Relaxed structures from a DFT study of B on C's site at the coherent twin boundary on (111) in SiC (F-43m)

They can include metastable forms and reference structures, such as a clean host or a free molecule. Learned potentials proposed many of the starting structures, and made any amorphous part.

A guest at one site (BC167Si168, charge -1), relaxed in r2SCAN:
336
Lattice="9.2414 -5.3355 0 0 10.671 0 0 0 35.2273" pbc="T T T"
C 4.617 -2.666 1.871
C 7.699 -2.668 1.872
C -0.001 0 1.872
C 3.08 0.001 1.872
C 6.16 0 1.875
C 1.54 2.668 1.872
C 4.622 2.669 1.871
C 7.701 2.667 1.872
C -0.001 5.333 1.871
C 3.08 5.336 1.875
C 6.16 5.336 1.872
C 1.539 8.003 1.872
Si 6.157 -3.555 2.504
Si 1.54 -0.889 2.507
Si 4.619 -0.888 2.509
Si 7.7 -0.89 2.509
Si -0.001 1.779 2.507
Si 3.083 1.781 2.504
Si 6.161 1.779 2.509
Si 1.539 4.445 2.509
Si 4.621 4.447 2.509
Si 7.7 4.446 2.507
Si -0.001 7.111 2.504
Si 3.078 7.115 2.509
C 6.154 -3.554 4.379
C 1.54 -0.889 4.383
C 4.618 -0.888 4.39
C 7.7 -0.891 4.39
C -0.001 1.779 4.383
C 3.086 1.782 4.379
C 6.162 1.779 4.39
C 1.54 4.444 4.39
C 4.622 4.448 4.39
C 7.7 4.446 4.383
C -0.001 7.107 4.379
C 3.078 7.115 4.39
Si 7.694 -4.443 5.015
Si 3.077 -1.777 5.026
Si 6.158 -1.779 5.023
Si 1.546 0.893 5.015
Si 4.621 0.891 5.023
Si 7.702 0.887 5.024
Si -0.001 3.553 5.026
Si 3.082 3.557 5.023
Si 6.164 3.559 5.026
Si 1.538 6.223 5.024
Si 4.619 6.227 5.023
Si -0.001 8.885 5.015
C 7.687 -4.438 6.875
C 3.077 -1.776 6.907
C 6.157 -1.777 6.904
C 1.554 0.897 6.876
C 4.623 0.892 6.904
C 7.702 0.886 6.904
C 0 3.553 6.907
C 3.084 3.558 6.904
C 6.164 3.559 6.907
C 1.539 6.221 6.904
C 4.618 6.227 6.904
C 0 8.877 6.876
Si 4.617 -2.666 7.543
Si 7.697 -2.675 7.544
Si 0 0 7.519
Si 3.076 0.007 7.544
Si 6.161 0 7.543
Si 1.544 2.661 7.544
Si 4.624 2.67 7.543
Si 7.709 2.668 7.544
Si 0 5.331 7.543
Si 3.08 5.336 7.543
Si 6.165 5.342 7.544
Si 1.532 8.003 7.544
C 4.617 -2.665 9.434
C 7.681 -2.645 9.435
B 0 0 9.438
C 3.11 0.006 9.435
C 6.161 0 9.435
C 7.692 2.639 9.435
C 1.561 2.69 9.435
C 4.625 2.67 9.434
C 0 5.33 9.434
C 3.081 5.336 9.435
C 6.132 5.342 9.435
C 1.55 7.975 9.435
Si 7.685 -4.437 10.07
Si 3.072 -1.774 10.051
Si 6.155 -1.772 10.056
Si 1.557 0.899 10.07
Si 4.63 0.892 10.056
Si 7.7 0.88 10.056
Si 0 3.547 10.051
Si 3.087 3.563 10.056
Si 6.17 3.562 10.051
Si 1.542 6.216 10.056
Si 4.612 6.227 10.056
Si 0 8.873 10.07
C 3.078 -1.777 11.948
C 0.001 3.553 11.948
C 6.165 3.559 11.948
C 7.684 -4.436 11.977
C 6.157 -1.777 11.952
C 1.559 0.9 11.977
C 4.625 0.893 11.952
C 7.703 0.884 11.952
C 3.086 3.559 11.952
C 1.54 6.22 11.952
C 4.617 6.228 11.952
C 0.001 8.872 11.977
Si 6.157 -3.554 12.583
Si 1.536 -0.886 12.572
Si 4.618 -0.887 12.57
Si 7.701 -0.893 12.57
Si 0.001 1.773 12.572
Si 3.086 1.782 12.583
Si 6.166 1.78 12.571
Si 1.541 4.442 12.57
Si 4.625 4.449 12.57
Si 7.707 4.449 12.572
Si 0.001 7.108 12.583
Si 3.077 7.116 12.571
C 6.155 -3.553 14.477
C 1.542 -0.889 14.471
C 4.62 -0.887 14.467
C 7.702 -0.891 14.467
C 0.001 1.78 14.471
C 3.088 1.783 14.477
C 6.164 1.78 14.467
C 1.541 4.444 14.467
C 4.623 4.448 14.467
C 7.702 4.446 14.471
C 0.001 7.106 14.477
C 3.079 7.115 14.467
Si 4.618 -2.665 15.092
Si 7.701 -2.669 15.09
Si 0.001 0 15.089
Si 3.081 0.002 15.09
Si 6.162 0 15.087
Si 1.542 2.667 15.09
Si 4.625 2.67 15.092
Si 7.704 2.668 15.09
Si 0.001 5.332 15.092
Si 3.081 5.336 15.087
Si 6.162 5.338 15.09
Si 1.539 8.003 15.09
C 4.619 -2.666 16.986
C 7.702 -2.667 16.985
C 0.001 0.001 16.985
C 3.082 0.001 16.985
C 6.162 0.001 16.982
C 1.542 2.668 16.985
C 4.624 2.67 16.986
C 7.702 2.668 16.985
C 0.001 5.333 16.986
C 3.081 5.336 16.982
C 6.162 5.337 16.985
C 1.541 8.004 16.985
Si 7.702 -4.446 17.606
Si 3.08 -1.777 17.607
Si 6.161 -1.778 17.605
Si 1.541 0.89 17.606
Si 4.622 0.89 17.605
Si 7.702 0.889 17.605
Si 0.001 3.556 17.607
Si 3.082 3.558 17.605
Si 6.163 3.558 17.607
Si 1.541 6.225 17.605
Si 4.621 6.226 17.605
Si 0.001 8.893 17.606
C 7.702 -4.445 19.499
C 3.081 -1.777 19.499
C 6.161 -1.777 19.498
C 1.541 0.89 19.499
C 4.622 0.89 19.498
C 7.702 0.89 19.498
C 0.001 3.557 19.499
C 3.081 3.558 19.498
C 6.162 3.558 19.5
C 1.541 6.225 19.498
C 4.621 6.226 19.498
C 0.001 8.893 19.499
Si 6.161 -3.556 20.121
Si 1.541 -0.888 20.122
Si 4.621 -0.888 20.121
Si 7.702 -0.889 20.121
Si 0.001 1.779 20.122
Si 3.081 1.78 20.121
Si 6.162 1.78 20.121
Si 1.541 4.447 20.121
Si 4.622 4.447 20.121
Si 7.702 4.447 20.122
Si 0.001 7.115 20.121
Si 3.081 7.115 20.121
C 6.161 -3.556 22.012
C 1.54 -0.888 22.013
C 4.621 -0.888 22.012
C 7.701 -0.888 22.012
C 0 1.779 22.013
C 3.081 1.78 22.012
C 6.161 1.78 22.012
C 1.541 4.447 22.012
C 4.621 4.447 22.012
C 7.702 4.447 22.013
C 0 7.115 22.012
C 3.081 7.115 22.012
Si 4.621 -2.667 22.636
Si 7.701 -2.667 22.636
Si 0 0.001 22.637
Si 3.081 0.001 22.636
Si 6.161 0.001 22.636
Si 1.541 2.669 22.636
Si 4.621 2.669 22.636
Si 7.701 2.669 22.636
Si 0 5.336 22.636
Si 3.081 5.337 22.636
Si 6.161 5.337 22.636
Si 1.54 8.004 22.636
C 4.62 -2.667 24.525
C 7.701 -2.667 24.525
C 0 0.001 24.525
C 3.08 0.001 24.525
C 6.161 0.001 24.525
C 1.54 2.669 24.525
C 4.621 2.669 24.525
C 7.701 2.669 24.525
C 0 5.337 24.525
C 3.08 5.337 24.525
C 6.161 5.337 24.525
C 1.54 8.004 24.525
Si 7.701 -4.445 25.156
Si 3.08 -1.777 25.156
Si 6.161 -1.777 25.156
Si 1.54 0.89 25.156
Si 4.62 0.89 25.156
Si 7.701 0.89 25.156
Si 0 3.558 25.156
Si 3.08 3.558 25.156
Si 6.161 3.558 25.156
Si 1.54 6.226 25.156
Si 4.62 6.226 25.156
Si 0 8.894 25.156
C 7.7 -4.445 27.048
C 3.08 -1.778 27.048
C 6.16 -1.778 27.048
C 1.54 0.89 27.048
C 4.62 0.89 27.048
C 7.7 0.89 27.048
C -0.001 3.558 27.048
C 3.08 3.558 27.048
C 6.16 3.558 27.048
C 1.54 6.226 27.048
C 4.62 6.226 27.048
C -0.001 8.893 27.048
Si 4.62 -2.667 27.675
Si 7.7 -2.667 27.675
Si -0.001 0.001 27.674
Si 3.08 0.001 27.675
Si 6.16 0.001 27.675
Si 1.54 2.669 27.675
Si 4.62 2.669 27.675
Si 7.7 2.669 27.675
Si -0.001 5.336 27.675
Si 3.08 5.336 27.675
Si 6.16 5.336 27.675
Si 1.539 8.004 27.675
C 9.24 -5.335 29.559
C 4.62 -2.667 29.559
C 7.7 -2.667 29.559
C 3.079 0.001 29.559
C 6.16 0.001 29.559
C 9.24 0.001 29.559
C 1.539 2.669 29.559
C 4.62 2.669 29.559
C 7.7 2.668 29.559
C 3.079 5.336 29.559
C 6.16 5.336 29.559
C 1.539 8.004 29.559
Si 6.16 -3.556 30.19
Si 9.24 -3.556 30.189
Si 1.539 -0.888 30.189
Si 4.62 -0.888 30.19
Si 7.7 -0.889 30.19
Si 3.08 1.779 30.19
Si 6.16 1.779 30.19
Si 9.24 1.779 30.19
Si 1.539 4.447 30.19
Si 4.62 4.447 30.19
Si 7.7 4.447 30.189
Si 3.079 7.115 30.19
C 6.16 -3.556 32.073
C 9.24 -3.557 32.073
C 1.539 -0.889 32.073
C 4.62 -0.889 32.073
C 7.7 -0.889 32.073
C 3.08 1.779 32.073
C 6.16 1.779 32.073
C 9.24 1.779 32.073
C 1.539 4.447 32.073
C 4.62 4.447 32.073
C 7.7 4.447 32.073
C 3.079 7.115 32.073
Si 7.7 -4.446 32.704
Si 3.079 -1.778 32.704
Si 6.16 -1.778 32.705
Si 9.24 -1.778 32.704
Si 1.539 0.89 32.704
Si 4.62 0.89 32.705
Si 7.7 0.89 32.705
Si 3.08 3.558 32.705
Si 6.16 3.558 32.704
Si 9.24 3.558 32.704
Si 1.539 6.225 32.705
Si 4.619 6.225 32.705
C 7.7 -4.446 34.586
C 3.079 -1.778 34.585
C 6.159 -1.778 34.587
C 9.24 -1.779 34.585
C 1.539 0.89 34.586
C 4.62 0.89 34.587
C 7.7 0.889 34.587
C 3.08 3.558 34.587
C 6.161 3.558 34.585
C 9.24 3.557 34.586
C 1.539 6.225 34.587
C 4.619 6.225 34.587
Si 9.24 -5.335 35.219
Si 4.618 -2.667 35.219
Si 7.7 -2.667 35.219
Si 3.08 0.001 35.219
Si 6.16 0 35.221
Si 9.24 -0.001 35.219
Si 1.539 2.668 35.219
Si 4.621 2.669 35.219
Si 7.7 2.668 35.219
Si 3.079 5.336 35.221
Si 6.16 5.336 35.219
Si 1.539 8.003 35.219

A guest at one site (BC167Si168, charge -1), relaxed in r2SCAN:
336
Lattice="9.2414 -5.3355 0 0 10.671 0 0 0 35.2273" pbc="T T T"
C 9.24 -5.335 1.87
C 4.618 -2.667 1.875
C 7.695 -2.664 1.865
C 3.08 0 1.87
C 6.159 0.001 1.875
C 9.24 -0.001 1.875
C 1.539 2.668 1.87
C 4.626 2.671 1.865
C 7.702 2.669 1.875
C 3.08 5.334 1.875
C 6.161 5.337 1.875
C 1.539 7.997 1.865
Si 6.16 -3.555 2.509
Si 9.234 -3.553 2.502
Si 4.617 -0.888 2.511
Si 7.698 -0.889 2.509
Si 3.086 1.782 2.502
Si 6.161 1.781 2.509
Si 1.539 4.444 2.511
Si 4.622 4.446 2.509
Si 7.703 4.448 2.511
Si 0.001 7.113 2.509
Si 3.078 7.113 2.509
Si 1.539 9.775 2.502
C 6.158 -3.555 4.39
C 9.227 -3.549 4.364
C 4.618 -0.888 4.393
C 7.698 -0.888 4.39
C 3.094 1.787 4.365
C 6.163 1.78 4.39
C 1.54 4.444 4.393
C 4.623 4.447 4.39
C 7.702 4.447 4.393
C 0 7.112 4.39
C 3.08 7.112 4.39
C 1.54 9.766 4.364
Si 7.704 -4.442 5.026
Si 6.159 -1.777 5.025
Si 9.239 -1.783 5.026
Si 1.54 0.889 5.001
Si 4.617 0.893 5.026
Si 7.701 0.889 5.023
Si 3.082 3.552 5.026
Si 6.162 3.558 5.025
Si 1.54 6.223 5.025
Si 4.62 6.225 5.023
Si 0.005 8.894 5.026
Si 3.075 8.894 5.026
C 6.163 -1.78 6.91
C 9.228 -1.751 6.911
B 1.54 0.889 6.911
C 4.651 0.887 6.911
C 7.701 0.889 6.908
C 9.224 3.532 6.911
C 3.094 3.585 6.911
C 6.159 3.556 6.91
C 1.54 6.227 6.91
C 4.621 6.225 6.908
C 7.671 6.222 6.911
C 3.098 8.867 6.911
Si 7.706 -2.671 7.537
Si 3.099 -0.011 7.545
Si 6.17 0 7.537
Si 9.237 0.008 7.537
Si 1.54 2.69 7.545
Si 4.616 2.665 7.537
Si 7.697 2.66 7.537
Si 3.085 5.344 7.537
Si 6.152 5.335 7.537
Si 9.222 5.325 7.545
Si 1.54 8.009 7.537
Si 4.625 7.996 7.537
C 4.625 -2.671 9.437
C 7.705 -2.67 9.438
C 6.166 -0.002 9.437
C 4.618 2.666 9.438
C 7.698 2.665 9.437
C 0 5.34 9.437
C 3.082 5.34 9.437
C 6.157 5.334 9.437
C 1.541 8.007 9.438
C 3.099 -0.01 9.458
C 1.541 2.689 9.458
C 9.224 5.325 9.458
Si 1.541 0.889 10.035
Si 3.086 -1.778 10.061
Si 6.165 -1.78 10.055
Si 4.623 0.885 10.061
Si 7.702 0.889 10.057
Si 0.004 3.561 10.061
Si 3.078 3.561 10.061
Si 6.158 3.555 10.055
Si 9.237 3.558 10.061
Si 1.541 6.229 10.055
Si 4.621 6.225 10.057
Si 7.7 6.22 10.061
C 1.541 0.889 11.945
C 7.698 -4.444 11.956
C 6.161 -1.778 11.951
C 9.239 -1.776 11.956
C 4.625 0.891 11.956
C 7.702 0.889 11.953
C 3.085 3.56 11.956
C 6.162 3.557 11.951
C 1.541 6.224 11.951
C 4.622 6.225 11.953
C 0 8.888 11.956
C 3.082 8.888 11.956
Si 6.161 -3.556 12.574
Si 1.541 -0.888 12.569
Si 4.621 -0.889 12.572
Si 7.701 -0.889 12.574
Si 0.002 1.778 12.569
Si 3.08 1.778 12.569
Si 6.163 1.78 12.574
Si 1.541 4.446 12.572
Si 4.623 4.447 12.574
Si 7.703 4.447 12.572
Si 0.001 7.113 12.574
Si 3.081 7.113 12.574
C 6.161 -3.556 14.469
C 1.541 -0.889 14.466
C 4.622 -0.889 14.468
C 7.701 -0.888 14.469
C 0.001 1.779 14.466
C 3.082 1.779 14.466
C 6.163 1.78 14.469
C 1.541 4.447 14.468
C 4.623 4.447 14.469
C 7.702 4.447 14.468
C 0.001 7.113 14.469
C 3.081 7.113 14.469
Si 4.621 -2.667 15.089
Si 7.702 -2.667 15.088
Si 0.002 0.001 15.088
Si 3.081 0.001 15.088
Si 6.162 0.001 15.089
Si 1.541 2.668 15.088
Si 4.622 2.668 15.088
Si 7.703 2.668 15.089
Si 0.001 5.335 15.089
Si 3.082 5.335 15.089
Si 6.162 5.336 15.089
Si 1.541 8.004 15.088
C 4.622 -2.667 16.982
C 7.702 -2.667 16.982
C 0.001 0.001 16.981
C 3.082 0.001 16.981
C 6.162 0.001 16.982
C 1.541 2.668 16.981
C 4.622 2.668 16.982
C 7.703 2.669 16.982
C 0.001 5.336 16.982
C 3.082 5.336 16.982
C 6.162 5.336 16.982
C 1.541 8.004 16.982
Si 7.703 -4.446 17.605
Si 3.081 -1.778 17.605
Si 6.162 -1.778 17.605
Si 1.541 0.89 17.604
Si 4.622 0.89 17.605
Si 7.702 0.89 17.605
Si 0.001 3.557 17.605
Si 3.081 3.557 17.605
Si 6.162 3.558 17.605
Si 1.541 6.225 17.605
Si 4.622 6.225 17.605
Si 0.001 8.893 17.605
C 7.702 -4.445 19.496
C 3.081 -1.777 19.496
C 6.162 -1.778 19.496
C 1.541 0.89 19.496
C 4.621 0.89 19.496
C 7.702 0.89 19.496
C 0.001 3.558 19.496
C 3.081 3.558 19.496
C 6.162 3.558 19.496
C 1.541 6.226 19.496
C 4.622 6.226 19.496
C 0.001 8.894 19.496
Si 6.162 -3.556 20.12
Si 1.541 -0.888 20.12
Si 4.621 -0.888 20.12
Si 7.702 -0.888 20.12
Si 0.001 1.779 20.12
Si 3.081 1.779 20.12
Si 6.162 1.779 20.12
Si 1.541 4.447 20.12
Si 4.621 4.447 20.12
Si 7.702 4.447 20.12
Si 0.001 7.115 20.12
Si 3.081 7.115 20.12
C 6.161 -3.556 22.01
C 1.541 -0.888 22.01
C 4.621 -0.888 22.01
C 7.702 -0.888 22.01
C 0 1.78 22.01
C 3.081 1.78 22.01
C 6.161 1.78 22.01
C 1.541 4.447 22.01
C 4.621 4.447 22.01
C 7.702 4.447 22.01
C 0 7.115 22.01
C 3.081 7.115 22.01
Si 4.621 -2.667 22.636
Si 7.702 -2.667 22.636
Si 0 0.001 22.636
Si 3.081 0.001 22.636
Si 6.161 0.001 22.636
Si 1.541 2.669 22.636
Si 4.621 2.669 22.636
Si 7.701 2.669 22.636
Si 0 5.337 22.636
Si 3.081 5.337 22.636
Si 6.161 5.337 22.636
Si 1.541 8.004 22.636
C 4.621 -2.667 24.522
C 7.701 -2.667 24.522
C 0 0.001 24.522
C 3.08 0.001 24.522
C 6.161 0.001 24.522
C 1.54 2.669 24.522
C 4.621 2.669 24.522
C 7.701 2.669 24.522
C 0 5.337 24.522
C 3.08 5.337 24.522
C 6.161 5.337 24.522
C 1.54 8.004 24.522
Si 7.701 -4.445 25.155
Si 3.08 -1.777 25.155
Si 6.161 -1.777 25.155
Si 1.54 0.89 25.155
Si 4.621 0.89 25.155
Si 7.701 0.89 25.155
Si 0 3.558 25.155
Si 3.08 3.558 25.155
Si 6.161 3.558 25.155
Si 1.54 6.226 25.155
Si 4.621 6.226 25.155
Si 0 8.894 25.155
C 7.701 -4.445 27.046
C 3.08 -1.777 27.046
C 6.16 -1.777 27.046
C 1.54 0.89 27.046
C 4.62 0.89 27.046
C 7.701 0.89 27.046
C -0.001 3.558 27.046
C 3.08 3.558 27.046
C 6.16 3.558 27.046
C 1.54 6.226 27.046
C 4.62 6.226 27.046
C -0.001 8.894 27.046
Si 4.62 -2.667 27.674
Si 7.7 -2.667 27.674
Si -0.001 0.001 27.674
Si 3.08 0.001 27.674
Si 6.16 0.001 27.674
Si 1.54 2.669 27.674
Si 4.62 2.669 27.674
Si 7.701 2.669 27.674
Si -0.001 5.337 27.674
Si 3.08 5.337 27.674
Si 6.16 5.337 27.674
Si 1.54 8.004 27.674
C 4.62 -2.667 29.557
C 7.7 -2.667 29.558
C -0.001 0.001 29.557
C 3.079 0.001 29.557
C 6.16 0.001 29.557
C 9.24 0.001 29.557
C 1.539 2.668 29.557
C 4.62 2.669 29.558
C 7.7 2.669 29.557
C 3.08 5.336 29.557
C 6.16 5.336 29.557
C 1.539 8.004 29.558
Si 6.16 -3.556 30.19
Si 1.539 -0.888 30.189
Si 4.619 -0.888 30.189
Si 7.7 -0.888 30.19
Si -0.001 1.779 30.189
Si 3.08 1.779 30.189
Si 6.16 1.779 30.19
Si 9.24 1.779 30.19
Si 1.539 4.447 30.189
Si 4.62 4.447 30.19
Si 7.701 4.447 30.189
Si 3.08 7.115 30.19
C 6.159 -3.556 32.072
C 9.24 -3.556 32.071
C 1.539 -0.889 32.071
C 4.619 -0.888 32.07
C 7.7 -0.888 32.072
C 3.079 1.779 32.071
C 6.16 1.779 32.072
C 9.24 1.779 32.072
C 1.539 4.446 32.07
C 4.62 4.447 32.072
C 7.701 4.447 32.07
C 3.079 7.114 32.072
Si 7.7 -4.445 32.704
Si 3.079 -1.778 32.704
Si 6.159 -1.777 32.704
Si 9.24 -1.778 32.704
Si 1.539 0.89 32.705
Si 4.62 0.89 32.704
Si 7.7 0.89 32.706
Si 3.08 3.558 32.704
Si 6.161 3.558 32.704
Si 9.24 3.557 32.704
Si 1.539 6.224 32.704
Si 4.62 6.225 32.706
C 7.7 -4.445 34.584
C 3.079 -1.779 34.584
C 6.157 -1.777 34.584
C 9.24 -1.778 34.584
C 1.539 0.89 34.585
C 4.62 0.89 34.584
C 7.7 0.89 34.587
C 3.08 3.557 34.584
C 6.162 3.559 34.584
C 1.539 6.222 34.584
C 4.62 6.225 34.587
C -0.001 8.892 34.584
Si 9.24 -5.335 35.22
Si 4.619 -2.667 35.221
Si 7.697 -2.666 35.217
Si 3.08 0 35.22
Si 6.159 0.001 35.221
Si 9.24 -0.001 35.221
Si 1.539 2.669 35.22
Si 4.623 2.67 35.217
Si 7.701 2.669 35.221
Si 3.079 5.335 35.221
Si 6.161 5.337 35.221
Si 1.539 8 35.217
